Relaxed surfaces of CsN21Ti24O6 (Cm)

Miller indices refer to the conventional cell with roughly a = 5.2 Å, b = 9.0 Å, c = 24.4 Å, beta = 94.1°. A slab's termination, or an adsorbate's site, needn't be the most stable one. Unless it was free, the lattice is the bulk crystal's, which may come from another functional.

A (001) slab (2 Cs, 42 N, 12 O and 48 Ti atoms), relaxed in r2SCAN with the first 78 atoms held:
104
Lattice="5.1774 0 0 0.0009 8.9681 0 0 0 40.6669" pbc="T T F"
N 3.443 0.002 13
N 0.869 1.505 13.002
N 3.458 2.982 13
N 0.854 4.486 13
N 3.458 5.989 13.002
N 0.869 7.466 13
Ti 1.741 -0.001 14.231
Ti 4.307 1.507 14.231
Ti 1.722 2.983 14.231
Ti 4.33 4.483 14.231
Ti 1.718 5.991 14.231
Ti 4.312 7.467 14.231
N 0.001 0.002 15.46
N 2.591 1.497 15.467
N 0.002 2.992 15.467
N 2.59 4.486 15.46
N 0.002 5.981 15.467
N 2.591 7.476 15.467
Ti 3.452 0.003 16.689
Ti 0.866 1.499 16.682
Ti 3.454 2.992 16.689
Ti 0.864 4.487 16.689
Ti 3.455 5.983 16.682
Ti 0.866 7.476 16.689
N 1.727 0.004 17.901
N 4.318 1.497 17.901
N 1.729 2.994 17.901
N 4.316 4.488 17.901
N 1.73 5.981 17.901
N 4.318 7.478 17.901
Ti 0.003 0.006 19.117
Ti 2.589 1.498 19.12
Ti 0.003 2.991 19.12
Ti 2.592 4.49 19.117
Ti 0.001 5.982 19.12
Ti 2.592 7.475 19.12
N 3.455 0.005 20.349
N 0.865 1.499 20.348
N 3.454 2.994 20.349
N 0.866 4.489 20.349
N 3.454 5.983 20.348
N 0.866 7.478 20.349
Ti 1.726 0.008 21.579
Ti 4.321 1.499 21.579
Ti 1.729 2.994 21.578
Ti 4.315 4.492 21.579
Ti 1.733 5.983 21.579
Ti 4.318 7.478 21.578
N 0.004 0.007 22.798
N 2.591 1.5 22.796
N 0.004 2.994 22.796
N 2.593 4.491 22.798
N 0.003 5.984 22.796
N 2.593 7.478 22.796
Ti 3.456 0.005 24.006
Ti 0.866 1.5 24.021
Ti 3.455 2.995 24.006
Ti 0.867 4.489 24.006
Ti 3.455 5.984 24.021
Ti 0.866 7.479 24.006
N 1.73 0.006 25.233
N 4.318 1.502 25.233
N 1.73 2.995 25.233
N 4.319 4.49 25.233
N 1.73 5.986 25.233
N 4.319 7.479 25.233
Ti 0 0 26.468
Ti 2.6 1.502 26.467
Ti 0.001 3.003 26.467
Ti 2.589 4.484 26.468
Ti 0.012 5.986 26.467
Ti 2.59 7.487 26.467
N 3.455 0.007 27.698
N 0.868 1.503 27.694
N 3.457 2.996 27.698
N 0.867 4.491 27.698
N 3.457 5.987 27.694
N 0.868 7.48 27.698
Cs 5.171 0.004 8.494
O 1.729 0.002 10.763
O 4.322 1.486 10.777
O 1.718 2.976 10.796
O 4.316 4.487 10.807
O 1.72 5.994 10.796
O 4.322 7.485 10.777
Ti 2.596 1.498 11.77
Ti 5.174 2.995 11.757
Ti 2.58 4.483 11.792
Ti 0.001 5.979 11.757
Ti 2.593 7.476 11.77
Ti 0.006 0 11.896
Ti 4.323 1.503 28.941
Ti 1.737 3.005 28.932
Ti 4.328 4.478 28.879
Ti 1.703 5.986 28.878
Ti 4.327 7.494 28.88
Ti 1.738 8.967 28.931
O 0.005 0.003 29.897
O 2.595 1.502 29.891
O 0.006 3.001 29.898
O 2.599 4.507 29.922
O 5.172 5.986 29.933
O 2.599 7.465 29.923
Cs 3.446 5.987 32.184

A (132) slab (5 Cs, 105 N, 30 O and 120 Ti atoms), relaxed in r2SCAN with the first 104 atoms held:
260
Lattice="8.9681 0 0 1.4998 25.0274 0 0 0 29.8958" pbc="T T F"
Ti 1.499 18.969 12.535
Ti 4.487 18.976 12.539
Ti 7.475 18.976 12.537
N 1.496 5.257 12.681
N 4.487 5.254 12.68
N 7.475 5.257 12.682
O 1.497 12.83 12.789
O 4.485 12.831 12.786
O 7.471 12.83 12.79
Ti 2.993 23.929 12.88
Ti 5.982 23.931 12.876
Ti 8.975 23.929 12.883
N 2.992 17.582 13.08
N 5.981 17.582 13.08
N 8.97 17.575 13.079
Ti 2.984 3.854 13.226
Ti 5.987 3.854 13.225
Ti 8.97 3.856 13.214
N 1.498 22.527 13.421
N 4.488 22.528 13.42
N 7.478 22.528 13.421
Ti 1.507 16.171 13.628
Ti 4.483 16.177 13.606
Ti 7.466 16.172 13.624
N 1.495 2.448 13.762
N 4.486 2.449 13.762
N 7.474 2.449 13.761
Cs 4.487 9.895 13.835
O 2.998 7.197 14.049
O 5.975 7.199 14.049
Ti 2.991 21.127 13.961
Ti 5.982 21.126 13.964
Ti 8.973 21.124 13.96
O 8.971 7.196 14.06
N 2.982 14.772 14.155
N 5.988 14.774 14.155
N 8.969 14.768 14.169
Ti 2.989 1.049 14.302
Ti 5.979 1.049 14.303
Ti 8.968 1.064 14.307
N 1.497 19.735 14.504
N 4.487 19.735 14.506
N 7.477 19.736 14.504
Ti 1.509 6.014 14.641
Ti 7.464 6.013 14.64
Ti 4.487 6.008 14.661
Ti 1.496 13.36 14.696
Ti 7.476 13.359 14.699
Ti 4.483 13.451 14.722
N 2.993 24.694 14.848
N 5.983 24.694 14.849
N 8.974 24.696 14.848
Ti 5.983 18.344 15.047
Ti 2.991 18.351 15.049
Ti 8.971 18.351 15.051
N 2.991 4.632 15.194
N 5.98 4.632 15.193
N 8.971 4.629 15.192
O 2.987 12.205 15.302
O 5.981 12.205 15.301
O 8.969 12.206 15.299
Ti 1.498 23.306 15.388
Ti 4.491 23.304 15.395
Ti 7.477 23.304 15.392
N 4.485 16.95 15.591
N 1.497 16.957 15.592
N 7.475 16.957 15.592
Ti 1.503 3.229 15.737
Ti 4.486 3.231 15.726
Ti 7.468 3.229 15.738
N 2.994 21.903 15.933
N 5.982 21.902 15.933
N 8.972 21.903 15.932
Ti 2.982 15.547 16.136
Ti 5.99 15.546 16.14
Ti 8.966 15.552 16.118
N 2.99 1.824 16.273
N 5.979 1.823 16.274
N 8.969 1.824 16.274
Cs 8.97 9.27 16.347
Ti 1.497 20.501 16.476
Ti 4.489 20.499 16.472
Ti 7.474 20.502 16.473
O 1.491 6.574 16.561
O 4.487 6.571 16.572
O 7.482 6.572 16.561
N 1.504 14.149 16.668
N 4.485 14.143 16.682
N 7.465 14.147 16.667
Ti 1.495 0.424 16.816
Ti 4.483 0.439 16.819
Ti 7.473 0.424 16.814
N 2.993 19.111 17.017
N 5.98 19.11 17.016
N 8.971 19.11 17.018
Ti 2.98 5.388 17.152
Ti 5.992 5.389 17.153
Ti 8.971 5.383 17.173
Ti 2.992 12.734 17.211
Ti 5.979 12.734 17.208
Ti 8.966 12.826 17.234
N 1.499 24.069 17.361
N 4.49 24.071 17.36
N 7.477 24.069 17.36
Ti 2.989 4.948 8.415
Ti 5.982 4.949 8.416
Ti 8.969 4.959 8.422
N 1.495 3.644 8.702
N 4.485 3.64 8.696
N 7.475 3.644 8.703
O 3.011 8.339 9.009
O 5.96 8.34 9.009
Cs 4.484 10.969 9.029
O 8.97 14.246 8.978
O 8.97 8.393 9.088
N 2.945 15.823 9.245
N 6.026 15.824 9.245
Ti 2.99 2.314 9.414
Ti 5.979 2.315 9.414
Ti 8.969 2.319 9.417
Ti 1.5 7.418 9.559
Ti 4.486 7.351 9.578
Ti 7.472 7.419 9.558
N 1.498 20.788 9.632
N 4.487 20.778 9.629
N 7.477 20.788 9.632
N 1.494 0.894 9.781
N 4.485 0.894 9.781
N 7.474 0.894 9.781
Ti 1.662 14.607 9.77
Ti 7.309 14.608 9.769
Ti 4.486 14.802 9.783
N 8.97 5.853 10.148
Ti 2.987 19.678 10.102
Ti 5.989 19.678 10.101
Ti 8.972 19.677 10.11
N 2.989 5.847 10.153
N 5.982 5.848 10.153
O 2.992 13.359 10.225
O 5.979 13.36 10.224
Ti 1.499 24.628 10.459
Ti 4.488 24.624 10.461
Ti 7.48 24.625 10.461
N 1.482 18.177 10.571
N 4.486 18.186 10.602
N 7.491 18.178 10.572
Ti 4.486 4.441 10.747
Ti 1.501 4.454 10.748
Ti 7.47 4.455 10.749
N 2.994 23.217 10.877
N 5.982 23.216 10.875
N 8.973 23.22 10.877
Ti 2.956 16.865 10.997
Ti 6.016 16.865 10.998
Ti 8.969 16.92 11.234
N 2.989 3.049 11.267
N 5.981 3.049 11.267
N 8.969 3.049 11.264
Ti 1.5 21.827 11.257
Ti 4.489 21.818 11.25
Ti 7.475 21.826 11.258
O 1.498 7.805 11.5
O 4.486 7.801 11.505
O 7.474 7.806 11.499
Cs 8.97 10.381 11.636
N 1.478 15.391 11.585
N 4.486 15.418 11.627
N 7.493 15.391 11.585
Ti 1.501 1.671 11.825
Ti 4.483 1.675 11.825
Ti 7.47 1.672 11.824
N 2.993 20.395 11.951
N 5.981 20.395 11.951
N 8.972 20.394 11.951
Ti 2.985 6.605 12.077
Ti 5.988 6.605 12.077
Ti 8.969 6.586 12.089
Ti 2.988 13.992 12.226
Ti 5.984 13.992 12.225
N 2.989 0.285 12.333
N 5.979 0.285 12.334
N 8.968 0.288 12.333
Ti 8.969 14.099 12.37
Ti 1.5 17.733 17.621
Ti 4.486 17.744 17.609
Ti 7.473 17.736 17.621
N 4.485 3.948 17.723
N 1.497 3.953 17.729
N 7.474 3.953 17.729
O 1.487 11.571 17.783
O 4.485 11.635 17.823
O 7.483 11.569 17.783
Ti 2.993 22.673 17.872
Ti 5.981 22.675 17.871
Ti 8.975 22.67 17.87
N 2.99 16.341 18.116
N 5.982 16.342 18.117
N 8.969 16.35 18.119
Ti 2.983 2.51 18.437
Ti 5.987 2.509 18.435
Ti 8.968 2.519 18.438
N 1.496 21.286 18.431
N 4.488 21.289 18.434
N 7.479 21.287 18.431
Ti 1.481 14.95 18.59
Ti 4.485 14.942 18.576
Ti 7.49 14.949 18.59
N 1.495 1.121 18.816
N 4.484 1.123 18.815
N 7.473 1.122 18.819
Cs 4.485 8.592 18.847
O 3.004 5.972 19.035
O 5.967 5.973 19.035
O 8.97 5.958 19.01
Ti 2.99 19.88 18.956
Ti 5.983 19.88 18.958
Ti 8.972 19.872 18.961
N 2.985 13.516 19.185
N 5.985 13.517 19.185
N 8.969 13.517 19.18
Ti 1.498 24.749 19.233
Ti 4.488 24.739 19.236
Ti 7.481 24.742 19.234
Ti 4.486 4.643 19.548
Ti 1.497 4.664 19.559
Ti 7.473 4.663 19.559
N 1.499 18.496 19.569
N 4.486 18.49 19.568
N 7.475 18.497 19.569
Ti 1.506 11.896 19.699
Ti 7.464 11.896 19.699
Ti 4.485 12.003 19.945
N 2.993 23.452 19.917
N 5.984 23.454 19.917
N 8.972 23.451 19.914
N 2.986 3.54 20.054
N 5.984 3.541 20.055
N 8.969 3.552 20.061
Ti 2.96 17.004 20.071
Ti 6.011 17.003 20.07
Ti 8.97 17.037 20.093
O 2.985 10.943 20.192
O 5.985 10.943 20.192
O 8.969 11.049 20.309
Ti 1.5 22.042 20.277
Ti 4.489 22.036 20.279
Ti 7.474 22.041 20.276
N 4.486 15.711 20.608
N 1.484 15.667 20.672
N 7.487 15.667 20.672
Ti 8.969 14.366 20.92
Ti 3.073 14.305 20.965
Ti 5.898 14.305 20.965
N 2.992 20.707 21.005
N 5.982 20.707 21.007
N 8.972 20.71 21.008
Ti 1.498 19.411 21.306
Ti 4.487 19.404 21.294
Ti 7.476 19.413 21.305
N 4.485 13.132 21.53

A (20-3) slab (5 Cs, 105 N, 30 O and 120 Ti atoms), relaxed in r2SCAN with the first 113 atoms held:
260
Lattice="8.9673 0 0 4.4836 25.0257 0 0 0 30.2307" pbc="T T F"
N 5.977 21.61 12.534
N 8.967 21.609 12.532
N 11.957 21.61 12.534
Ti 8.967 7.825 12.666
Ti 2.987 7.918 12.686
Ti 5.98 7.918 12.686
Ti 2.977 15.265 12.739
Ti 5.99 15.265 12.739
Ti 8.967 15.268 12.719
N 2.99 1.542 12.879
N 5.977 1.542 12.879
N 8.967 1.542 12.878
Ti 4.484 20.213 13.075
Ti 7.473 20.228 13.079
Ti 10.461 20.228 13.079
N 1.503 6.505 13.23
N 4.484 6.507 13.215
N 7.464 6.505 13.23
O 4.484 14.083 13.32
O 7.479 14.08 13.33
O 10.456 14.08 13.33
Ti 1.493 0.151 13.423
Ti 4.484 0.155 13.421
Ti 7.474 0.151 13.423
Cs 8.967 11.383 13.546
N 5.979 18.829 13.619
N 8.967 18.829 13.62
N 11.956 18.829 13.619
Ti 2.976 5.105 13.761
Ti 5.992 5.105 13.761
Ti 8.967 5.102 13.775
N 4.484 23.777 13.963
N 7.473 23.776 13.962
N 10.461 23.776 13.962
Ti 4.484 17.421 14.166
Ti 7.467 17.424 14.154
Ti 10.468 17.424 14.154
N 1.495 3.696 14.304
N 4.484 3.703 14.306
N 7.473 3.696 14.304
Ti 5.974 22.375 14.501
Ti 8.967 22.375 14.503
Ti 11.96 22.375 14.501
O 2.988 8.447 14.596
O 5.98 8.447 14.596
O 8.967 8.446 14.6
N 2.988 16.021 14.699
N 5.979 16.021 14.699
N 8.967 16.025 14.699
Ti 2.988 2.302 14.847
Ti 5.979 2.302 14.847
Ti 8.967 2.31 14.846
N 4.484 20.984 15.044
N 7.474 20.985 15.047
N 10.461 20.985 15.047
Ti 4.484 7.201 15.179
Ti 1.496 7.294 15.198
Ti 7.471 7.294 15.198
Ti 4.484 14.644 15.232
Ti 7.46 14.64 15.251
Ti 10.474 14.64 15.251
N 1.493 0.918 15.391
N 4.484 0.918 15.39
N 7.474 0.918 15.391
Ti 5.977 19.604 15.591
Ti 8.967 19.588 15.588
Ti 11.957 19.604 15.591
N 2.981 5.881 15.743
N 5.987 5.881 15.743
N 8.967 5.882 15.728
O 2.995 13.455 15.842
O 5.972 13.455 15.842
O 8.967 13.459 15.833
Ti 4.484 24.556 15.933
Ti 7.474 24.552 15.935
Ti 10.46 24.552 15.935
Cs 4.484 10.759 16.058
N 4.484 18.204 16.132
N 7.472 18.204 16.132
N 10.463 18.204 16.132
Ti 1.508 4.481 16.274
Ti 4.484 4.477 16.287
Ti 7.459 4.481 16.274
N 5.978 23.152 16.474
N 8.967 23.152 16.475
N 11.957 23.152 16.474
Ti 5.984 16.8 16.667
Ti 8.967 16.796 16.679
Ti 11.95 16.8 16.667
N 2.989 3.072 16.816
N 5.978 3.072 16.816
N 8.967 3.078 16.819
Ti 4.484 21.751 17.016
Ti 7.477 21.751 17.014
Ti 10.458 21.751 17.014
O 1.496 7.823 17.109
O 4.484 7.822 17.113
O 7.471 7.823 17.109
N 4.484 15.4 17.211
N 7.472 15.397 17.212
N 10.463 15.397 17.212
Ti 1.495 1.677 17.359
Ti 4.484 1.685 17.359
Ti 7.472 1.677 17.359
N 5.977 20.361 17.559
N 8.967 20.36 17.557
N 11.957 20.361 17.559
Ti 8.967 6.576 17.691
Ti 2.987 6.669 17.711
Ti 5.98 6.669 17.711
Ti 8.967 14.02 17.744
Ti 2.977 14.016 17.764
Ti 5.99 14.016 17.764
N 4.484 7.44 8.358
Ti 3.071 6.268 8.937
Ti 5.896 6.268 8.937
Ti 8.967 6.202 8.989
N 1.485 4.906 9.251
N 4.484 4.873 9.316
N 7.482 4.906 9.251
O 8.967 9.562 9.564
O 2.986 9.66 9.671
O 5.981 9.66 9.671
N 5.982 17.096 9.847
N 8.967 17.085 9.839
N 11.953 17.096 9.847
Ti 4.484 8.598 9.923
Ti 2.969 3.575 9.967
Ti 5.998 3.575 9.967
Ti 8.967 3.561 9.962
Ti 7.464 8.716 10.177
Ti 10.471 8.716 10.177
N 4.484 22.056 10.192
N 7.472 22.053 10.189
N 10.462 22.053 10.189
N 1.493 2.142 10.32
N 7.474 2.142 10.32
N 4.484 2.158 10.343
Ti 4.484 15.994 10.338
Ti 7.47 15.974 10.328
Ti 10.464 15.974 10.328
N 2.985 7.102 10.706
N 5.983 7.102 10.706
N 8.967 7.108 10.708
Ti 5.978 20.958 10.652
Ti 8.967 20.952 10.651
Ti 11.956 20.958 10.652
O 3.003 14.669 10.861
O 5.965 14.669 10.861
O 8.967 14.684 10.887
Ti 2.987 0.84 11.013
Ti 5.981 0.84 11.013
Ti 8.967 0.851 11.004
Cs 4.484 12.033 11.032
N 4.484 19.459 11.126
N 7.473 19.461 11.129
N 10.462 19.461 11.129
Ti 1.479 5.701 11.309
Ti 4.484 5.706 11.326
Ti 7.488 5.701 11.309
N 5.977 24.466 11.433
N 8.967 24.47 11.419
N 11.958 24.466 11.433
Ti 5.983 18.122 11.474
Ti 8.967 18.11 11.468
Ti 11.952 18.122 11.474
N 2.988 4.31 11.808
N 5.979 4.31 11.808
N 8.967 4.303 11.82
Ti 4.484 23.083 11.834
Ti 7.481 23.079 11.832
Ti 10.454 23.079 11.832
O 4.484 9.002 12.054
O 7.479 9.074 12.093
O 10.456 9.074 12.093
N 4.484 16.691 12.172
N 7.474 16.688 12.165
N 10.461 16.688 12.165
Ti 1.498 2.93 12.359
Ti 4.484 2.929 12.379
Ti 7.47 2.93 12.359
N 2.992 0.29 17.908
N 5.975 0.29 17.908
N 8.967 0.292 17.905
Ti 4.484 18.986 18.153
Ti 7.471 18.992 18.155
Ti 10.463 18.992 18.155
N 1.494 5.228 18.303
N 4.484 5.226 18.286
N 7.474 5.228 18.303
Cs 8.967 10.237 18.263
O 4.484 12.823 18.33
O 7.472 12.813 18.337
O 10.462 12.813 18.337
Ti 5.973 23.92 18.415
Ti 8.967 23.923 18.421
Ti 11.961 23.92 18.415
Ti 8.967 3.72 18.695
N 5.98 17.595 18.659
N 8.967 17.593 18.659
N 11.955 17.595 18.659
Ti 2.926 3.783 18.929
Ti 6.041 3.783 18.929
N 4.484 22.538 18.977
N 7.472 22.541 18.976
N 10.462 22.541 18.976
Ti 4.484 16.193 19.132
Ti 7.468 16.182 19.13
Ti 10.467 16.182 19.13
N 4.484 2.387 19.341
N 1.479 2.403 19.368
N 7.488 2.403 19.368
Ti 5.978 21.131 19.502
Ti 8.967 21.132 19.506
Ti 11.957 21.131 19.502
O 2.972 7.266 19.687
O 5.995 7.266 19.687
N 2.987 14.757 19.708
N 5.98 14.757 19.708
N 8.967 14.751 19.712
Ti 2.988 0.985 19.774
Ti 5.979 0.985 19.774
Ti 8.967 0.995 19.766
Ti 4.484 5.821 20.14
Ti 1.606 6.013 20.149
Ti 7.361 6.013 20.149
N 4.484 19.744 20.111
N 7.473 19.744 20.111
N 10.462 19.744 20.111
Ti 4.484 13.237 20.261
Ti 7.469 13.178 20.287
Ti 10.466 13.178 20.287
N 5.978 24.715 20.454
N 8.967 24.72 20.454
N 11.956 24.715 20.454
Ti 5.978 18.26 20.619
Ti 8.967 18.254 20.614
Ti 11.957 18.26 20.619
N 2.943 4.802 20.659
N 6.024 4.802 20.659
O 3.01 12.246 20.822
O 5.958 12.246 20.822
O 8.967 12.201 20.752
Ti 4.484 23.301 20.82
Ti 7.476 23.297 20.823
Ti 10.459 23.297 20.823
Cs 4.484 9.623 20.929
O 8.967 6.31 21.076
N 4.484 16.916 21.206
N 7.473 16.912 21.201
N 10.462 16.912 21.201
Ti 2.987 15.597 21.465
Ti 5.98 15.597 21.465
Ti 8.967 15.587 21.458
N 5.978 21.964 21.548
N 11.957 21.964 21.548
N 8.967 21.966 21.552
Ti 4.484 20.664 21.844
Ti 7.472 20.666 21.843
Ti 10.462 20.666 21.843

A (132) slab (5 Cs, 105 N, 30 O and 120 Ti atoms), relaxed in r2SCAN with the first 98 atoms held:
260
Lattice="8.9681 0 0 1.4998 25.0274 0 0 0 28.8066" pbc="T T F"
Ti 2.98 6.638 12.128
Ti 5.993 6.639 12.129
Ti 8.971 6.633 12.148
Ti 2.992 13.984 12.187
Ti 5.98 13.985 12.184
Ti 8.967 14.076 12.21
N 2.99 0.293 12.336
N 5.978 0.292 12.336
N 8.968 0.292 12.337
Ti 1.499 18.969 12.535
Ti 4.487 18.976 12.539
Ti 7.475 18.976 12.537
N 1.496 5.257 12.681
N 4.487 5.254 12.68
N 7.475 5.257 12.682
O 1.497 12.83 12.789
O 4.485 12.831 12.786
O 7.471 12.83 12.79
Ti 2.993 23.929 12.88
Ti 5.982 23.931 12.876
Ti 8.975 23.929 12.883
N 2.992 17.582 13.08
N 5.981 17.582 13.08
N 8.97 17.575 13.079
Ti 2.984 3.854 13.226
Ti 5.987 3.854 13.225
Ti 8.97 3.856 13.214
N 1.498 22.527 13.421
N 4.488 22.528 13.42
N 7.478 22.528 13.421
Ti 1.507 16.171 13.628
Ti 4.483 16.177 13.606
Ti 7.466 16.172 13.624
N 1.495 2.448 13.762
N 4.486 2.449 13.762
N 7.474 2.449 13.761
Cs 4.487 9.895 13.835
O 2.998 7.197 14.049
O 5.975 7.199 14.049
Ti 2.991 21.127 13.961
Ti 5.982 21.126 13.964
Ti 8.973 21.124 13.96
O 8.971 7.196 14.06
N 2.982 14.772 14.155
N 5.988 14.774 14.155
N 8.969 14.768 14.169
Ti 2.989 1.049 14.302
Ti 5.979 1.049 14.303
Ti 8.968 1.064 14.307
N 1.497 19.735 14.504
N 4.487 19.735 14.506
N 7.477 19.736 14.504
Ti 1.509 6.014 14.641
Ti 7.464 6.013 14.64
Ti 4.487 6.008 14.661
Ti 1.496 13.36 14.696
Ti 7.476 13.359 14.699
Ti 4.483 13.451 14.722
N 2.993 24.694 14.848
N 5.983 24.694 14.849
N 8.974 24.696 14.848
Ti 5.983 18.344 15.047
Ti 2.991 18.351 15.049
Ti 8.971 18.351 15.051
N 2.991 4.632 15.194
N 5.98 4.632 15.193
N 8.971 4.629 15.192
O 2.987 12.205 15.302
O 5.981 12.205 15.301
O 8.969 12.206 15.299
Ti 1.498 23.306 15.388
Ti 4.491 23.304 15.395
Ti 7.477 23.304 15.392
N 4.485 16.95 15.591
N 1.497 16.957 15.592
N 7.475 16.957 15.592
Ti 1.503 3.229 15.737
Ti 4.486 3.231 15.726
Ti 7.468 3.229 15.738
N 2.994 21.903 15.933
N 5.982 21.902 15.933
N 8.972 21.903 15.932
Ti 2.982 15.547 16.136
Ti 5.99 15.546 16.14
Ti 8.966 15.552 16.118
N 2.99 1.824 16.273
N 5.979 1.823 16.274
N 8.969 1.824 16.274
Cs 8.97 9.27 16.347
Ti 1.497 20.501 16.476
Ti 4.489 20.499 16.472
Ti 7.474 20.502 16.473
O 1.491 6.574 16.561
O 4.487 6.571 16.572
O 7.482 6.572 16.561
N 1.504 14.149 16.668
N 4.485 14.143 16.682
N 7.465 14.147 16.667
Ti 2.989 4.99 8.435
Ti 5.981 4.99 8.435
Ti 8.969 5.002 8.44
N 1.499 23.57 8.574
N 4.488 23.571 8.573
N 7.478 23.571 8.574
N 1.494 3.696 8.705
N 4.485 3.689 8.695
N 7.476 3.696 8.705
Ti 1.498 17.361 8.808
Ti 4.486 17.376 8.804
Ti 7.473 17.361 8.808
Ti 2.995 22.461 9.05
Ti 5.983 22.462 9.049
O 3.008 8.368 9.055
O 5.964 8.368 9.055
O 8.97 8.395 9.088
N 2.991 16.035 9.08
N 5.981 16.036 9.08
N 8.97 16.029 9.08
Ti 8.972 22.46 9.051
Ti 2.992 2.374 9.414
Ti 5.978 2.374 9.413
Ti 8.969 2.377 9.418
N 1.498 20.942 9.471
N 4.487 20.942 9.47
N 7.477 20.942 9.47
Ti 1.502 7.441 9.591
Ti 4.486 7.38 9.6
Ti 7.47 7.441 9.591
N 1.495 0.965 9.817
N 4.484 0.963 9.817
N 7.474 0.965 9.817
Cs 4.485 10.936 9.786
Ti 1.49 14.755 9.823
Ti 4.485 14.795 9.816
Ti 7.482 14.755 9.822
Ti 2.991 19.695 10.034
Ti 5.983 19.694 10.034
Ti 8.971 19.693 10.035
N 2.989 5.874 10.183
N 5.982 5.874 10.183
N 8.97 5.877 10.179
O 2.994 13.472 10.236
O 5.976 13.472 10.235
Ti 1.499 24.621 10.18
Ti 4.488 24.62 10.184
Ti 7.479 24.62 10.184
O 8.969 13.482 10.258
N 1.497 18.221 10.562
N 4.486 18.219 10.564
N 7.475 18.222 10.562
Ti 1.502 4.474 10.762
Ti 4.485 4.459 10.757
Ti 7.469 4.473 10.763
N 2.993 23.181 10.886
N 5.983 23.18 10.886
N 8.973 23.181 10.887
Ti 2.985 16.824 11.142
Ti 5.987 16.824 11.144
Ti 8.969 16.827 11.14
N 2.989 3.059 11.275
N 5.981 3.06 11.275
N 8.969 3.061 11.27
Cs 8.97 10.553 11.357
O 1.497 7.835 11.533
O 4.486 7.835 11.538
O 7.475 7.835 11.533
Ti 1.498 21.749 11.508
Ti 4.489 21.746 11.508
Ti 7.476 21.747 11.509
N 1.509 15.419 11.681
N 4.485 15.412 11.682
N 7.462 15.419 11.68
Ti 1.499 1.669 11.858
Ti 4.485 1.674 11.852
Ti 7.469 1.669 11.858
N 2.993 20.357 11.987
N 5.981 20.357 11.988
N 8.972 20.355 11.987
Ti 1.491 0.438 16.763
Ti 4.483 0.447 16.758
Ti 7.478 0.439 16.763
N 2.993 19.128 17.023
N 5.981 19.126 17.023
N 8.971 19.125 17.024
Ti 2.991 5.426 17.142
Ti 5.982 5.426 17.142
Ti 8.97 5.467 17.183
Ti 2.993 12.8 17.164
Ti 5.977 12.799 17.163
Ti 8.969 12.854 17.184
N 1.499 24.076 17.338
N 4.49 24.076 17.338
N 7.478 24.077 17.338
Ti 1.501 17.729 17.509
Ti 4.486 17.731 17.509
Ti 7.472 17.733 17.51
N 1.494 3.978 17.716
N 4.485 3.965 17.708
N 7.477 3.978 17.716
O 1.492 11.559 17.86
O 4.485 11.57 17.877
O 7.478 11.559 17.861
Ti 2.991 22.664 17.862
Ti 5.983 22.663 17.862
Ti 8.975 22.663 17.862
N 2.985 16.324 18.132
N 5.987 16.324 18.132
N 8.97 16.322 18.132
Ti 2.989 2.505 18.411
Ti 5.98 2.505 18.411
Ti 8.969 2.524 18.424
N 1.499 21.28 18.452
N 4.488 21.282 18.451
N 7.477 21.282 18.451
N 1.493 1.149 18.795
N 4.484 1.146 18.795
N 7.475 1.149 18.795
Ti 1.501 14.934 18.825
Ti 4.484 14.947 18.789
Ti 7.47 14.933 18.823
O 3.003 5.995 19.04
O 5.967 5.995 19.039
O 8.97 5.989 18.995
Ti 2.991 19.817 18.971
Ti 5.982 19.815 18.972
Ti 8.972 19.816 18.97
Cs 4.482 8.59 19.123
N 2.984 13.536 19.136
N 5.986 13.536 19.136
N 8.97 13.539 19.123
Ti 1.499 24.788 19.192
Ti 4.49 24.784 19.192
Ti 7.478 24.784 19.191
Ti 4.486 4.647 19.531
Ti 1.51 4.666 19.55
Ti 7.46 4.666 19.549
N 1.496 18.562 19.542
N 4.487 18.564 19.545
N 7.477 18.562 19.542
Ti 1.505 12.045 19.644
Ti 7.467 12.045 19.645
Ti 4.486 12.124 19.646
N 2.994 23.455 19.919
N 5.983 23.455 19.919
N 8.973 23.455 19.919
N 2.985 3.547 20.035
N 5.985 3.547 20.035
N 8.969 3.57 20.041
Ti 2.995 17.056 19.979
Ti 5.977 17.055 19.978
Ti 8.969 17.059 19.979
Ti 1.499 22.169 20.207
Ti 4.488 22.168 20.206
Ti 7.477 22.168 20.206
O 3.007 11.217 20.35
O 5.964 11.219 20.352
O 8.97 11.261 20.384
N 1.495 15.942 20.445
N 4.485 15.944 20.44
N 7.477 15.942 20.446
